Relaxed surfaces of BN (P63mc)

Miller indices refer to the conventional cell with roughly a = 2.5 Å, c = 4.2 Å. A slab's termination, or an adsorbate's site, needn't be the most stable one. Unless it was free, the lattice is the bulk crystal's, which may come from another functional.

A (10-10) slab (14 B and 14 N atoms), relaxed in r2SCAN+rVV10:
28
Lattice="2.5419 0 0 0 4.2049 0 0 0 27.1218" pbc="T T F"
N 1.271 1.501 6.64
B 1.271 0.123 6.81
B 0 2.073 7.208
N 0 3.648 7.227
B 0 0.02 8.818
N 0 1.571 8.803
B 1.271 2.091 9.514
N 1.271 3.674 9.51
B 1.271 0.002 10.995
N 1.271 1.573 10.998
B 0 2.099 11.726
N 0 3.676 11.721
N 0 1.574 13.197
B 0 4.204 13.193
B 1.271 2.101 13.929
N 1.271 3.676 13.925
N 1.271 1.573 15.4
B 1.271 4.201 15.395
B 0 2.105 16.127
N 0 3.676 16.124
N 0 1.572 17.612
B 0 4.193 17.608
B 1.271 2.123 18.303
N 1.271 3.673 18.319
N 1.271 1.546 19.895
B 1.271 4.176 19.914
B 0 2.226 20.312
N 0 3.603 20.482

A (21-30) slab (26 B and 26 N atoms), relaxed in r2SCAN+rVV10:
52
Lattice="4.2049 0 0 0 6.7252 0 0 0 23.4417" pbc="T T F"
N 1.494 5.25 6.625
B 0.1 5.179 6.808
N 3.597 3.916 6.9
B 2.198 4.056 7.045
N 1.505 0.945 7.472
B 0.122 0.883 7.644
B 2.081 6.296 7.578
N 3.65 6.29 7.595
N 1.562 3.346 8.219
B 4.197 3.346 8.195
B 2.09 1.909 8.472
N 3.662 1.917 8.491
B 0.017 5.746 9.119
N 1.572 5.757 9.098
B 2.1 4.33 9.373
N 3.675 4.319 9.364
B 0.006 1.446 9.928
N 1.573 1.449 9.923
B 2.094 0.001 10.186
N 3.675 0.002 10.185
B 4.203 3.842 10.749
N 1.572 3.838 10.752
B 2.1 2.399 11.024
N 3.674 2.402 11.021
B 0 6.243 11.584
N 1.573 6.246 11.584
B 2.102 4.805 11.857
N 3.676 4.803 11.857
N 1.572 1.922 12.421
B 4.202 1.924 12.418
B 2.1 0.482 12.692
N 3.675 0.485 12.689
N 1.572 4.322 13.256
B 4.196 4.322 13.256
B 2.108 2.877 13.514
N 3.675 2.874 13.519
N 1.573 0.004 14.077
B 4.202 6.718 14.069
B 2.12 5.303 14.323
N 3.674 5.291 14.344
N 1.56 2.406 14.951
B 4.193 2.414 14.97
B 2.095 0.977 15.247
N 3.665 0.978 15.223
B 2.224 3.44 15.798
N 1.548 4.758 15.846
B 4.183 4.753 15.864
N 3.607 3.379 15.969
B 0.095 0.268 16.397
N 1.495 0.407 16.542
B 2.202 5.87 16.634
N 3.597 5.799 16.817

A (11-20) slab (16 B and 16 N atoms), relaxed in r2SCAN+rVV10:
32
Lattice="4.2049 0 0 0 4.4027 0 0 0 22.0766" pbc="T T F"
N 1.497 0.682 6.627
N 3.6 3.721 6.627
B 0.099 0.571 6.797
B 2.201 3.831 6.797
B 2.094 1.476 7.803
N 3.665 1.481 7.821
N 1.562 2.922 7.821
B 4.196 2.926 7.803
B 0.001 0.73 9.143
N 1.573 0.738 9.137
B 2.103 3.673 9.143
N 3.676 3.664 9.137
B 2.099 1.467 10.399
N 3.674 1.468 10.399
N 1.572 2.935 10.399
B 4.202 2.935 10.399
N 1.572 0.733 11.678
B 4.202 0.734 11.677
B 2.099 3.669 11.677
N 3.674 3.669 11.678
B 2.103 1.471 12.934
N 3.676 1.463 12.94
B 0.001 2.931 12.934
N 1.573 2.94 12.94
N 1.562 0.721 14.256
B 4.196 0.725 14.273
B 2.094 3.678 14.273
N 3.665 3.682 14.256
B 2.201 1.63 15.279
B 0.099 2.773 15.279
N 3.6 1.52 15.449
N 1.497 2.883 15.449
